Relaxed surfaces of ScAu2Zr2 (I4/mmm)

Miller indices refer to the conventional cell with roughly a = 3.3 Å, c = 18.3 Å. A slab's termination, or an adsorbate's site, needn't be the most stable one. Unless it was free, the lattice is the bulk crystal's, which may come from another functional.

A (105) slab (12 Au, 6 Sc and 12 Zr atoms), relaxed in r2SCAN:
30
Lattice="3.3561 0 0 -1.6781 12.3551 0 0 0 27.4661" pbc="T T F"
Sc 1.678 10.103 7.538
Zr 0 2.655 7.586
Zr 1.678 5.296 7.577
Au 1.678 0.171 7.683
Au 0 7.776 7.845
Au 0 5.344 9.884
Au 0 10.193 9.933
Zr 0 0.305 9.957
Sc 1.678 7.776 10.086
Zr 1.678 2.959 10.15
Sc 1.678 5.5 12.423
Zr 1.678 10.385 12.424
Au 0 7.966 12.535
Zr 1.678 0.671 12.562
Au 0 3.104 12.659
Au 0 5.652 14.807
Au 0 0.79 14.931
Zr 1.678 8.085 14.904
Sc 1.678 3.256 15.043
Zr 0 10.726 15.042
Zr 1.678 5.797 17.316
Sc 1.678 0.98 17.381
Zr 0 8.451 17.509
Au 1.678 10.918 17.533
Au 0 3.412 17.582
Au 0 0.98 19.621
Au 1.678 8.585 19.783
Zr 1.678 3.46 19.889
Zr 0 6.101 19.88
Sc 0 11.008 19.928

A (110) slab (12 Au, 6 Sc and 12 Zr atoms), relaxed in r2SCAN:
30
Lattice="4.7463 0 0 -2.3732 9.0692 0 0 0 26.8658" pbc="T T F"
Sc 0 0 7.5
Zr 0 3.444 7.594
Zr 2.373 5.625 7.594
Au 2.373 1.767 7.659
Au 0 7.302 7.659
Sc 2.373 0 9.887
Au 0 1.781 9.87
Zr 2.373 3.544 9.861
Zr 0 5.525 9.861
Au 2.373 7.289 9.87
Au 2.373 1.776 12.242
Au 0 7.294 12.242
Sc 0 0 12.262
Zr 0 3.516 12.252
Zr 2.373 5.553 12.252
Sc 2.373 0 14.603
Au 0 1.776 14.624
Zr 2.373 3.516 14.614
Zr 0 5.553 14.614
Au 2.373 7.294 14.624
Sc 0 0 16.979
Au 2.373 1.781 16.996
Zr 0 3.544 17.005
Zr 2.373 5.525 17.005
Au 0 7.289 16.996
Au 0 1.767 19.207
Au 2.373 7.302 19.207
Zr 2.373 3.444 19.272
Zr 0 5.625 19.272
Sc 2.373 0 19.365

A (215) slab (16 Au, 8 Sc and 16 Zr atoms), relaxed in r2SCAN with the first 20 atoms held:
40
Lattice="7.5046 0 0 -3.7523 9.8148 0 0 0 24.7917" pbc="T T F"
Sc 6.004 1.721 10.316
Au 0.75 3.643 10.333
Zr -2.251 7.711 10.274
Au 0 9.615 10.298
Zr 3.002 5.546 10.357
Au 0.75 0.374 11.685
Sc 3.002 2.295 11.702
Au 5.253 4.217 11.72
Zr 0 6.12 11.744
Zr 2.251 8.285 11.661
Zr -0.75 8.859 13.048
Au 5.253 0.947 13.072
Sc 0 2.869 13.089
Au 2.251 4.791 13.106
Zr 4.503 6.694 13.131
Zr 3.752 9.433 14.434
Au 2.251 1.521 14.459
Sc 4.503 3.443 14.476
Au -0.75 5.365 14.493
Zr 1.501 7.268 14.518
Sc 4.516 0.588 7.605
Zr 3.7 6.725 7.669
Au -1.449 8.492 7.7
Au -0.767 2.451 7.797
Zr 1.517 4.385 7.752
Au 3.764 3.052 8.693
Sc 1.491 1.157 8.833
Zr 0.728 7.108 8.838
Au 2.878 9.074 8.897
Zr -1.542 4.958 8.963
Zr 4.544 0.206 15.828
Au 3.876 5.905 15.895
Sc 1.511 4.007 15.959
Zr -1.479 7.871 15.954
Au -0.762 2.112 16.098
Zr 1.485 0.779 17.04
Au 3.769 2.714 16.995
Au 0.699 6.487 17.091
Zr 3.054 8.254 17.122
Sc -1.515 4.576 17.187

A (1 1 10) slab (16 Au, 8 Sc and 16 Zr atoms), relaxed in r2SCAN:
40
Lattice="4.7463 0 0 0 14.9347 0 0 0 25.2612" pbc="T T F"
Zr 0 2.017 7.527
Sc 0 11.208 7.728
Au 0 14.059 7.703
Au 0 8.287 7.904
Zr 0 5.052 8.093
Au 2.373 6.369 8.782
Zr 2.373 0.204 8.855
Sc 2.373 9.244 8.998
Au 2.373 12.076 8.975
Zr 2.373 3.287 9.077
Zr 0 13.381 10.407
Zr 0 1.606 10.528
Sc 0 7.442 10.464
Au 0 10.458 10.574
Au 0 4.557 10.836
Sc 2.373 5.638 11.732
Au 2.373 8.558 11.846
Zr 2.373 11.469 11.835
Zr 2.373 14.641 11.947
Au 2.373 2.759 11.957
Au 0 6.37 13.305
Zr 0 9.423 13.314
Au 0 0.571 13.415
Zr 0 12.595 13.426
Sc 0 3.491 13.53
Au 2.373 4.572 14.425
Zr 2.373 7.523 14.733
Au 2.373 13.606 14.687
Sc 2.373 1.687 14.798
Zr 2.373 10.683 14.854
Zr 0 5.842 16.184
Au 0 11.988 16.286
Sc 0 14.82 16.263
Zr 0 8.925 16.406
Au 0 2.761 16.479
Zr 2.373 4.077 17.169
Au 2.373 0.842 17.357
Sc 2.373 12.856 17.533
Au 2.373 10.005 17.558
Zr 2.373 7.112 17.735

A (325) slab (24 Au, 12 Sc and 24 Zr atoms), relaxed in r2SCAN:
60
Lattice="9.3745 0 0 0.6008 12.0858 0 0 0 24.9721" pbc="T T F"
Sc 9.348 4.698 7.677
Au 1.72 2.314 7.754
Au 7.661 7.059 7.784
Zr 3.869 11.87 7.85
Zr 5.944 9.46 7.968
Sc 9.302 9.221 8.372
Zr 3.309 4.444 8.512
Au 1.668 6.817 8.614
Zr 5.305 1.959 8.68
Au 7.627 11.656 8.664
Au 1.323 11.569 8.849
Au 6.851 4.291 8.939
Sc 8.687 1.956 9.178
Zr 3.259 9.251 9.315
Zr 5.334 6.771 9.416
Zr 2.643 1.617 10.317
Sc 8.714 6.53 10.26
Au 1.166 4.195 10.362
Au 7.346 9.023 10.484
Zr 5.377 11.37 10.452
Zr 4.704 3.907 11.126
Zr 2.855 6.417 11.128
Sc 8.932 11.241 11.088
Au 6.621 1.556 11.163
Au 0.975 8.69 11.172
Sc 8.071 3.923 11.855
Au 0.182 1.551 11.961
Zr 4.8 8.69 11.984
Zr 2.736 11.063 11.976
Au 6.32 6.22 12.06
Au 0.652 6.015 12.912
Zr 4.235 1.172 12.996
Zr 2.171 3.545 12.988
Au 6.789 10.684 13.012
Sc 8.275 8.312 13.117
Au 5.997 3.545 13.8
Zr 4.117 5.818 13.844
Zr 2.267 8.328 13.846
Au 9.725 10.679 13.809
Sc 7.414 0.994 13.884
Zr 1.594 0.865 14.52
Au 9 3.212 14.488
Au 5.805 8.04 14.61
Sc 7.632 5.705 14.712
Zr 4.328 10.618 14.655
Zr 1.637 5.464 15.556
Zr 3.712 2.984 15.657
Sc 7.659 10.279 15.794
Au 9.495 7.944 16.033
Au 5.648 0.666 16.123
Au 8.719 0.579 16.308
Zr 1.667 10.276 16.292
Au 5.304 5.418 16.358
Zr 3.662 7.791 16.46
Sc 7.044 3.014 16.6
Zr 1.028 2.775 17.004
Zr 3.102 0.365 17.122
Au 8.685 5.176 17.188
Au 5.252 9.921 17.218
Sc 6.998 7.537 17.295

A (325) slab (36 Au, 18 Sc and 36 Zr atoms), relaxed in r2SCAN:
90
Lattice="9.3745 0 0 0.6008 12.0858 0 0 0 30.3818" pbc="T T F"
Sc 9.343 4.709 7.632
Au 1.678 2.329 7.753
Au 7.697 7.086 7.797
Zr 3.85 11.873 7.826
Zr 5.957 9.472 7.921
Sc 9.346 9.234 8.367
Zr 3.295 4.446 8.516
Zr 5.368 1.953 8.631
Au 1.633 6.801 8.637
Au 7.675 11.663 8.689
Au 6.83 4.329 8.839
Au 1.326 11.616 8.874
Sc 8.671 2.021 9.267
Zr 3.263 9.231 9.313
Zr 5.334 6.798 9.389
Zr 2.73 1.624 10.264
Sc 8.659 6.445 10.287
Au 1.114 4.173 10.37
Au 7.363 9.049 10.407
Zr 5.383 11.346 10.393
Zr 4.792 3.919 11.077
Zr 2.873 6.41 11.132
Au 0.926 8.657 11.117
Sc 8.971 11.251 11.124
Au 6.574 1.498 11.229
Au 0.365 1.527 12.008
Sc 8.094 3.837 12.046
Zr 4.819 8.687 12.001
Zr 2.751 11.048 11.966
Au 6.307 6.185 12.055
Zr 2.296 3.567 12.935
Au 0.631 5.97 12.934
Au 6.796 10.836 12.937
Zr 4.248 1.125 13.001
Sc 8.187 8.336 13.046
Au 5.761 3.503 13.819
Zr 2.228 8.303 13.788
Sc 7.584 1.054 13.912
Zr 4.092 5.854 13.898
Au 9.784 10.656 13.875
Zr 1.62 0.837 14.646
Au 9.366 3.275 14.613
Sc 7.595 5.652 14.695
Au 5.778 8.014 14.679
Zr 4.239 10.498 14.699
Zr 3.55 3.1 15.736
Zr 1.531 5.525 15.682
Au 9.367 8.009 15.703
Sc 7.549 10.371 15.686
Au 5.178 0.662 15.769
Sc 6.96 2.883 16.47
Au 5.361 5.367 16.506
Zr 1.678 10.169 16.484
Au 8.783 0.434 16.562
Zr 3.542 7.719 16.594
Sc 6.957 7.686 17.336
Zr 2.873 0.37 17.447
Zr 0.921 2.812 17.381
Au 8.348 5.186 17.444
Au 5.139 10.053 17.447
Sc 6.45 0.1 18.336
Au 8.837 9.838 18.327
Au 4.804 2.41 18.374
Zr 3.019 4.975 18.416
Zr 0.951 7.336 18.381
Au 7.97 2.439 19.152
Zr 2.896 9.613 19.249
Zr 0.377 0.018 19.305
Sc 6.174 4.772 19.258
Au 4.844 7.366 19.265
Zr 0.387 4.677 19.989
Au 7.781 6.973 19.975
Au 4.656 11.85 20.012
Zr 2.439 2.313 20.117
Sc 6.485 9.578 20.095
Zr 9.811 9.224 20.993
Sc 5.872 1.916 21.115
Zr 2.506 6.792 21.069
Au 4.444 4.407 21.508
Au 8.315 11.694 21.542
Au 7.469 4.359 21.692
Au 4.137 9.222 21.745
Zr 9.176 1.984 21.751
Zr 2.475 11.577 21.866
Sc 5.798 6.789 22.015
Zr 9.187 6.55 22.461
Au 3.491 1.608 22.628
Zr 1.92 4.15 22.556
Au 7.447 8.937 22.585
Sc 5.801 11.313 22.75

A (316) slab (22 Au, 11 Sc and 22 Zr atoms), relaxed in r2SCAN:
55
Lattice="10.6131 0 0 -4.2452 9.6118 0 0 0 25.8446" pbc="T T F"
Au 2.124 9.033 7.681
Sc 8.405 1.409 7.948
Zr 5.287 5.143 8.156
Au -0.1 3.381 8.538
Zr 7.222 7.559 8.476
Au -0.961 9.192 8.656
Zr 2.031 5.458 8.808
Sc 5.336 1.747 8.934
Au 7.506 3.796 8.963
Zr 4.188 7.734 9.111
Au 10.382 0.316 9.461
Sc 2.046 1.967 9.625
Zr -1.092 5.782 9.774
Zr 1.089 8.015 10.119
Au 3.94 3.863 10.208
Au 7.42 0.593 10.632
Sc 9.455 2.609 10.935
Zr 6.398 6 10.923
Zr -2.141 8.351 11.146
Au 1.085 4.487 11.415
Au 4.285 0.885 11.568
Zr 3.272 6.397 11.757
Sc 6.328 2.918 11.865
Zr 5.349 8.733 11.983
Au 1.057 1.265 12.196
Au -2.005 4.924 12.463
Zr 0.025 6.848 12.788
Sc 3.184 3.164 12.922
Zr 2.098 9.092 13.057
Au 8.373 1.404 13.381
Au 5.311 5.063 13.648
Zr 7.386 7.207 13.862
Sc 0.04 3.41 13.98
Zr -1.149 9.543 14.088
Au 2.083 5.443 14.277
Au 5.282 1.841 14.43
Zr 4.263 7.588 14.698
Zr -0.03 0.328 14.922
Sc 7.526 3.719 14.909
Au -1.052 5.735 15.213
Au 2.427 2.466 15.636
Zr 1.033 7.925 15.726
Zr 7.46 0.546 16.07
Sc 4.322 4.361 16.219
Au 6.599 6.012 16.384
Zr -2.066 8.206 16.734
Au 9.475 2.532 16.881
Sc 1.031 4.581 16.911
Zr 4.336 0.87 17.036
Au 3.083 6.748 17.189
Au 6.468 2.947 17.307
Zr 5.514 8.381 17.369
Zr 1.081 1.185 17.688
Sc -2.037 4.919 17.896
Au -0.002 6.907 18.163

A (101) slab (10 Au, 5 Sc and 10 Zr atoms), relaxed in r2SCAN:
25
Lattice="3.3561 0 0 -1.6781 9.2231 0 0 0 30.8569" pbc="T T F"
Au 1.678 1.861 7.669
Zr 1.678 5.115 8.467
Sc 1.678 8.951 8.696
Zr 0 2.864 9.662
Au 0 7.009 9.789
Au 1.678 0.604 10.949
Zr 1.678 4.737 11.533
Sc 1.678 7.918 12.133
Zr 0 2.329 12.737
Au 0 5.924 13.594
Au 1.678 0.255 14.047
Zr 1.678 3.922 14.826
Sc 1.678 7.391 15.428
Zr 0 1.638 16.031
Au 0 5.304 16.81
Au 0 8.858 17.262
Zr 1.678 3.231 18.12
Sc 1.678 6.865 18.723
Zr 0 0.822 19.324
Au 0 4.955 19.908
Au 0 7.773 21.068
Zr 1.678 2.695 21.195
Sc 1.678 5.831 22.161
Zr 0 0.444 22.39
Au 0 3.698 23.188

A (111) slab (36 Au, 18 Sc and 36 Zr atoms), relaxed in r2SCAN:
90
Lattice="4.7463 0 0 0 36.5859 0 0 0 25.5889" pbc="T T F"
Sc 0 36.545 7.718
Au 0 20.375 7.824
Au 2.373 1.603 8.018
Zr 2.373 21.835 8.058
Zr 0 3.284 8.224
Zr 0 23.963 8.301
Au 2.373 25.589 8.515
Zr 2.373 5.381 8.571
Sc 2.373 8.854 8.636
Sc 0 27.424 8.551
Au 0 7.035 8.704
Au 2.373 29.171 8.946
Zr 0 30.81 9.134
Au 0 10.588 9.153
Au 0 34.351 9.309
Zr 2.373 32.892 9.375
Zr 2.373 12.249 9.486
Sc 0 18.003 9.51
Zr 0 14.458 9.699
Au 2.373 16.15 9.716
Sc 2.373 36.066 9.884
Au 2.373 19.776 10.044
Au 0 1.363 10.278
Zr 0 21.548 10.28
Zr 2.373 3.013 10.51
Zr 2.373 23.58 10.551
Au 0 25.429 10.661
Zr 0 5.05 10.763
Au 2.373 7.001 10.842
Sc 2.373 27.121 10.908
Sc 0 8.547 11.109
Au 2.373 10.061 11.214
Au 0 28.87 11.282
Zr 2.373 30.563 11.405
Zr 0 12.062 11.614
Zr 0 32.473 11.681
Zr 2.373 14.219 11.828
Au 0 16.264 11.813
Sc 2.373 17.75 12.035
Au 0 19.33 12.138
Au 2.373 34.087 12.123
Sc 0 35.8 12.215
Au 2.373 0.8 12.438
Zr 2.373 21.211 12.586
Zr 0 2.701 12.808
Zr 0 23.353 12.781
Zr 2.373 4.843 13.003
Au 2.373 25.254 13.151
Sc 0 26.84 13.373
Au 0 6.724 13.451
Au 2.373 28.553 13.466
Sc 2.373 8.304 13.554
Au 0 9.79 13.776
Zr 2.373 11.835 13.761
Zr 0 30.167 13.908
Zr 0 13.992 13.975
Zr 2.373 32.077 14.184
Au 0 33.77 14.307
Au 2.373 15.993 14.375
Sc 0 17.507 14.48
Au 2.373 19.053 14.747
Sc 2.373 35.519 14.681
Zr 0 21.004 14.826
Au 0 0.625 14.928
Zr 2.373 2.474 15.038
Zr 2.373 23.041 15.079
Zr 0 4.505 15.309
Au 0 24.691 15.31
Au 2.373 6.278 15.545
Sc 2.373 26.574 15.705
Au 2.373 9.904 15.873
Zr 0 11.596 15.89
Sc 0 8.051 16.079
Zr 2.373 13.805 16.102
Zr 2.373 29.748 16.214
Au 0 28.289 16.28
Au 0 15.466 16.436
Zr 0 31.83 16.455
Au 2.373 33.469 16.643
Au 0 19.019 16.885
Sc 2.373 17.2 16.953
Zr 2.373 20.673 17.018
Sc 0 35.216 17.038
Au 2.373 0.465 17.074
Zr 0 2.091 17.288
Zr 0 22.77 17.365
Zr 2.373 4.219 17.531
Au 2.373 24.451 17.571
Au 0 5.679 17.765
Sc 0 26.095 17.871

A (001) slab (4 Au, 2 Sc and 4 Zr atoms), relaxed in r2SCAN with the first 4 atoms held:
10
Lattice="3.3561 0 0 0 3.3561 0 0 0 31.3692" pbc="T T F"
Zr 1.678 1.678 13.051
Au 0 0 14.8
Sc 1.678 1.678 16.569
Au 0 0 18.338
Sc 0 0 7.568
Au 1.678 1.678 9.017
Zr 0 0 10.976
Zr 1.678 1.678 20.099
Zr 0 0 22.172
Au 1.678 1.678 23.756

A (310) slab (20 Au, 10 Sc and 20 Zr atoms), relaxed in r2SCAN:
50
Lattice="10.6131 0 0 5.3065 9.0692 0 0 0 24.5518" pbc="T T F"
Sc 0.543 0 7.471
Au 5.318 2.089 7.655
Au 10.624 6.98 7.655
Zr 10.431 3.736 7.846
Zr 5.125 5.333 7.846
Sc 7.223 0 8.4
Au 1.952 2.046 8.627
Au 7.258 7.023 8.627
Zr 7.402 3.536 8.87
Zr 12.708 5.533 8.87
Sc 4.01 0 9.147
Au 9.493 1.461 9.121
Au 14.799 7.608 9.121
Zr 4.174 3.383 9.851
Zr 9.48 5.686 9.851
Sc 1.059 0 10.56
Au 6.266 1.461 10.767
Zr 11.518 3.463 10.825
Zr 6.211 5.606 10.825
Au 11.572 7.609 10.767
Sc 8.56 0 11.539
Au 3.2 1.466 11.706
Zr 8.435 3.429 11.726
Zr 13.741 5.64 11.726
Au 8.506 7.603 11.706
Au 10.597 1.466 12.846
Zr 5.362 3.429 12.826
Zr 10.669 5.64 12.826
Au 5.291 7.603 12.846
Sc 5.237 0 13.013
Zr 2.279 3.463 13.727
Zr 7.586 5.606 13.727
Au 7.531 1.461 13.785
Au 12.838 7.609 13.785
Sc 2.125 0 13.992
Zr 9.623 3.383 14.701
Zr 4.317 5.686 14.701
Sc 9.787 0 15.404
Au 4.304 1.461 15.431
Au 9.611 7.608 15.431
Zr 6.395 3.536 15.682
Zr 11.702 5.533 15.682
Au 1.232 2.046 15.924
Au 6.539 7.023 15.924
Sc 6.574 0 16.151
Zr 3.366 3.736 16.706
Zr 8.672 5.333 16.706
Au 8.479 2.089 16.897
Au 13.786 6.98 16.897
Sc 2.641 0 17.081

A (323) slab (24 Au, 12 Sc and 24 Zr atoms), relaxed in r2SCAN with the first 23 atoms held:
60
Lattice="10.5076 0 0 -4.6118 10.5673 0 0 0 25.846" pbc="T T F"
Au 0.617 6.584 10.986
Zr 0.179 9.493 11.18
Zr 4.109 1.971 11.331
Au 3.671 4.88 11.525
Sc 3.216 7.799 11.715
Au 7.373 0.15 11.906
Zr 6.935 3.059 12.1
Zr 6.253 6.105 12.251
Au 5.815 9.014 12.445
Sc -0.536 1.365 12.635
Au -0.991 4.284 12.826
Zr -1.429 7.193 13.02
Zr -2.111 10.238 13.171
Au 2.063 2.58 13.365
Sc 1.608 5.498 13.555
Au 1.153 8.417 13.746
Zr 5.327 0.759 13.94
Zr 4.645 3.804 14.091
Au 4.207 6.713 14.284
Sc 3.752 9.632 14.475
Au 7.909 1.983 14.666
Zr 7.471 4.892 14.86
Zr 6.789 7.937 15.011
Zr 8.064 3.65 7.811
Zr 7.188 6.612 7.907
Sc 0.664 1.811 8.034
Au -3.402 9.538 7.961
Au 0.136 4.678 8.399
Zr -0.449 7.51 8.514
Zr 3.54 0.197 8.75
Au 3.01 3.068 8.932
Sc 2.682 6.043 8.933
Au 2.04 8.902 9.224
Zr 6.521 1.253 9.428
Zr 5.634 4.216 9.412
Sc 4.803 9.886 9.661
Au 5.208 7.042 9.784
Au 9.215 2.109 9.892
Zr -2.01 5.306 10.317
Zr -2.652 8.406 10.443
Au 1.427 0.839 10.68
Sc 1.063 3.708 10.829
Au 0.386 0.268 15.132
Sc 0.063 3.196 15.341
Au -0.436 6.033 15.419
Zr -0.83 9.044 15.829
Zr 3.024 1.488 15.892
Sc 2.194 7.336 16.381
Au 1.756 10.317 16.391
Au 2.798 4.3 16.507
Zr 5.912 2.611 16.62
Zr 5.145 5.713 16.757
Au 4.813 8.601 16.895
Sc 8.924 0.867 17.238
Au 8.529 3.8 17.243
Zr -2.362 6.686 17.443
Zr -3.143 9.798 17.606
Au 0.867 2.111 17.704
Sc 0.564 4.98 18.007
Au 0.078 7.76 18.201

A (323) slab (24 Au, 12 Sc and 24 Zr atoms), relaxed in r2SCAN with the first 22 atoms held:
60
Lattice="10.5076 0 0 -4.6118 10.5673 0 0 0 25.8891" pbc="T T F"
Zr 6.399 1.227 11.029
Zr 5.717 4.272 11.18
Au 5.279 7.181 11.374
Sc 4.824 10.099 11.565
Au 8.981 2.451 11.755
Zr -1.965 5.36 11.949
Zr -2.647 8.405 12.1
Au 1.527 0.747 12.294
Sc 1.072 3.666 12.485
Au 0.617 6.584 12.675
Zr 0.179 9.493 12.869
Zr 4.109 1.971 13.02
Au 3.671 4.88 13.214
Sc 3.216 7.799 13.405
Au 7.373 0.15 13.595
Zr 6.935 3.059 13.789
Zr 6.253 6.105 13.94
Au 5.815 9.014 14.134
Sc -0.536 1.365 14.325
Au -0.991 4.284 14.515
Zr -1.429 7.193 14.709
Zr -2.111 10.238 14.86
Zr -1.652 8.933 7.832
Au 2.637 1.28 7.92
Sc 2.181 4.173 7.973
Au 1.705 7.032 8.264
Zr 1.162 9.903 8.415
Zr 5.042 2.432 8.576
Au 4.75 5.312 8.774
Sc 4.209 8.222 8.768
Au 8.408 0.556 9.163
Zr 8.028 3.49 9.298
Au -3.938 9.603 9.303
Zr 7.333 6.697 9.438
Au -0.049 4.758 9.513
Sc 0.493 1.888 9.65
Zr -0.317 7.581 10.141
Zr 3.509 0.09 10.322
Au 3.134 3.118 10.595
Sc 2.636 5.952 10.654
Au 2.268 8.936 10.906
Au 2.02 2.528 14.984
Sc 1.652 5.513 15.235
Au 1.154 8.347 15.294
Zr 5.391 0.807 15.567
Zr 4.605 3.883 15.748
Sc 3.795 9.576 16.239
Au 4.336 6.706 16.376
Zr 7.462 4.767 16.451
Au 8.226 1.861 16.586
Zr 6.767 7.974 16.591
Au 0.492 0.341 16.726
Sc 0.079 3.243 17.121
Au -0.462 6.153 17.115
Zr -0.755 9.033 17.313
Zr 3.126 1.561 17.474
Au 2.583 4.432 17.625
Sc 2.107 7.291 17.916
Au 1.651 10.185 17.969
Zr 5.94 2.531 18.057

A (001) slab (8 Au, 4 Sc and 8 Zr atoms), relaxed in r2SCAN with the first 10 atoms held:
20
Lattice="4.7463 0 0 0 4.7463 0 0 0 33.1383" pbc="T T F"
Zr 2.373 0 12.788
Zr 0 2.373 12.788
Zr 0 0 14.82
Zr 2.373 2.373 14.82
Au 2.373 0 16.569
Au 0 2.373 16.569
Sc 0 0 18.338
Sc 2.373 2.373 18.338
Au 2.373 0 20.107
Au 0 2.373 20.107
Au 0 0 7.787
Sc 2.373 0 9.263
Sc 0 2.373 9.263
Au 2.373 2.373 10.777
Au 0 0 11.196
Zr 2.373 2.373 21.82
Zr 0 0 21.898
Zr 2.373 0 23.885
Zr 0 2.373 23.885
Au 2.373 2.373 25.5

A (100) slab (14 Au, 7 Sc and 14 Zr atoms), relaxed in r2SCAN:
35
Lattice="3.3561 0 0 0 18.1383 0 0 0 25.0684" pbc="T T F"
Zr 0 3.818 7.538
Zr 0 14.32 7.538
Sc 0 0 7.714
Au 0 7.157 7.68
Au 0 10.982 7.68
Au 1.678 1.944 8.85
Au 1.678 16.194 8.85
Sc 1.678 9.069 8.97
Zr 1.678 5.558 9.3
Zr 1.678 12.581 9.3
Sc 0 0 10.788
Zr 0 3.394 10.857
Zr 0 14.744 10.857
Au 0 7.392 10.983
Au 0 10.746 10.983
Au 1.678 1.598 12.534
Zr 1.678 5.5 12.534
Sc 1.678 9.069 12.534
Zr 1.678 12.638 12.534
Au 1.678 16.54 12.534
Au 0 7.392 14.085
Au 0 10.746 14.085
Zr 0 3.394 14.212
Zr 0 14.744 14.212
Sc 0 0 14.28
Zr 1.678 5.558 15.769
Zr 1.678 12.581 15.769
Sc 1.678 9.069 16.099
Au 1.678 1.944 16.218
Au 1.678 16.194 16.218
Sc 0 0 17.355
Au 0 7.157 17.388
Au 0 10.982 17.388
Zr 0 3.818 17.531
Zr 0 14.32 17.531

A (111) slab (18 Au, 9 Sc and 18 Zr atoms), relaxed in r2SCAN with the first 17 atoms held:
45
Lattice="4.7463 0 0 -2.3732 18.2929 0 0 0 25.362" pbc="T T F"
Zr 2.373 14.188 10.803
Au 0 15.923 11.03
Sc 2.373 17.677 11.259
Au 2.373 1.138 11.489
Zr 0 2.873 11.716
Zr 2.373 4.888 11.979
Au 0 6.623 12.206
Sc 2.373 8.377 12.436
Au 0 10.131 12.665
Zr 2.373 11.866 12.892
Zr 0 13.881 13.156
Au 2.373 15.615 13.383
Sc 0 17.369 13.612
Au 0 0.831 13.842
Zr 2.373 2.565 14.069
Zr 0 4.58 14.332
Au 2.373 6.315 14.559
Sc 2.373 8.894 7.791
Au 0 7.408 7.858
Au 0 10.691 8.118
Zr 2.373 12.324 8.34
Zr 0 14.511 8.571
Au 2.373 6.003 8.705
Au 2.373 16.186 8.837
Sc 0 17.978 8.905
Au 0 1.432 9.298
Zr 2.373 3.135 9.394
Zr 0 5.269 9.806
Sc 0 8.622 10.17
Au 2.373 10.245 10.276
Zr 0 12.178 10.557
Sc 0 8.047 14.813
Au 2.373 9.739 15.039
Zr 0 11.535 15.205
Zr 2.373 13.585 15.511
Au 0 15.482 15.702
Sc 2.373 17.059 15.999
Au 2.373 0.556 16.051
Zr 0 2.216 16.3
Zr 2.373 4.352 16.593
Au 0 6.005 16.795
Sc 2.373 7.749 17.188
Au 0 9.525 17.218
Zr 2.373 11.223 17.432
Zr 0 13.424 17.512

A (3 1 10) slab (24 Au, 12 Sc and 24 Zr atoms), relaxed in r2SCAN with the first 20 atoms held:
60
Lattice="10.6131 0 0 0 10.5076 0 0 0 25.1865" pbc="T T F"
Au 0 1.153 11.197
Sc 2.123 3.216 11.219
Au 4.245 5.279 11.242
Zr 8.49 9.615 11.164
Zr 6.368 7.325 11.274
Au 7.429 1.689 12.113
Sc 9.552 3.752 12.135
Zr 5.307 10.151 12.08
Au 1.061 5.815 12.158
Zr 3.184 7.861 12.19
Zr 2.123 0.179 12.996
Au 4.245 2.225 13.029
Sc 6.368 4.288 13.051
Au 8.49 6.351 13.074
Zr 0 8.397 13.106
Zr 9.552 0.715 13.912
Au 1.061 2.761 13.945
Sc 3.184 4.824 13.967
Au 5.307 6.887 13.99
Zr 7.429 8.933 14.022
Sc 4.308 1.024 7.685
Zr 10.513 7.623 7.678
Au 2.182 9.539 7.732
Au 6.307 3.138 7.841
Zr 8.472 5.192 7.866
Sc 1.074 1.578 8.432
Zr 7.473 8.013 8.45
Zr 5.301 5.705 8.569
Au 9.574 10.11 8.615
Au 3.213 3.49 8.686
Au 0.162 4.175 9
Au 6.36 0.08 9.35
Sc 8.538 2.19 9.296
Zr 4.268 8.525 9.327
Zr 2.136 6.227 9.412
Au 3.176 0.715 10.328
Sc 5.328 2.685 10.342
Zr 1.076 9.044 10.27
Zr 9.59 6.74 10.397
Au 7.349 4.769 10.464
Au 8.571 3.271 14.722
Zr 6.33 1.3 14.79
Sc 10.592 5.355 14.845
Au 2.131 7.325 14.859
Zr 4.231 9.504 14.917
Zr 3.171 1.813 15.775
Au 9.56 7.96 15.837
Sc 7.382 5.85 15.89
Zr 1.038 10.022 15.86
Au 5.145 3.864 16.187
Au 2.094 4.55 16.5
Zr 0.006 2.335 16.617
Au 6.346 8.438 16.571
Zr 8.447 0.027 16.736
Sc 4.233 6.461 16.754
Zr 7.447 2.848 17.32
Au 9.613 4.902 17.346
Zr 5.407 0.417 17.509
Sc 0.999 7.016 17.502
Au 3.124 9.009 17.455

A (213) slab (24 Au, 12 Sc and 24 Zr atoms), relaxed in r2SCAN:
60
Lattice="7.5046 0 0 -0.7505 9.3444 0 0 0 32.2417" pbc="T T F"
Zr 6.743 6.102 7.846
Au 1.623 7.741 8.044
Sc 4.449 0.391 8.239
Au 6.7 2.202 8.63
Zr 1.376 4.166 8.852
Zr 3.801 6.279 9.063
Au 5.866 8.313 9.309
Sc 1.443 0.723 9.421
Au 3.632 2.688 9.585
Zr 5.967 4.409 10.198
Zr 0.732 6.695 10.494
Au 3.131 8.484 10.84
Sc 5.954 1.164 11.072
Au 0.843 2.934 11.403
Zr 3.006 4.886 11.629
Zr 5.324 6.956 11.895
Au -0.057 9.072 12.081
Sc 3.034 1.437 12.385
Au 5.183 3.392 12.87
Zr 0.036 5.139 13.13
Zr 2.206 7.415 13.358
Au 4.535 9.167 13.604
Sc -0.035 1.828 13.968
Au 2.347 3.583 14.214
Zr 4.458 5.634 14.579
Zr 6.79 7.692 14.762
Au 2.205 0.4 15.04
Sc 4.54 2.124 15.392
Au 6.661 4.144 15.707
Zr 1.524 5.88 16.01
Zr 3.729 8.165 16.232
Au 6.847 0.557 16.535
Sc 1.464 2.577 16.85
Au 3.798 4.301 17.202
Zr 5.968 6.353 17.48
Zr 0.795 8.411 17.662
Au 3.657 1.118 18.027
Sc 6.039 2.873 18.274
Au 0.718 4.878 18.638
Zr 3.047 6.63 18.884
Zr 5.217 8.906 19.112
Au 0.82 1.309 19.372
Sc 2.97 3.264 19.856
Au 5.31 4.973 20.16
Zr -0.071 7.089 20.347
Zr 2.247 9.16 20.613
Au 5.161 1.767 20.838
Sc 0.05 3.537 21.17
Au 2.122 5.561 21.402
Zr 4.521 7.35 21.747
Zr 0.037 0.292 22.044
Au 2.372 2.013 22.656
Sc 4.561 3.978 22.821
Au 6.892 5.732 22.932
Zr 1.453 7.767 23.178
Zr 4.628 0.535 23.39
Au 6.808 2.499 23.612
Sc 1.555 4.31 24.003
Au 3.63 6.305 24.198
Zr 6.015 7.944 24.395
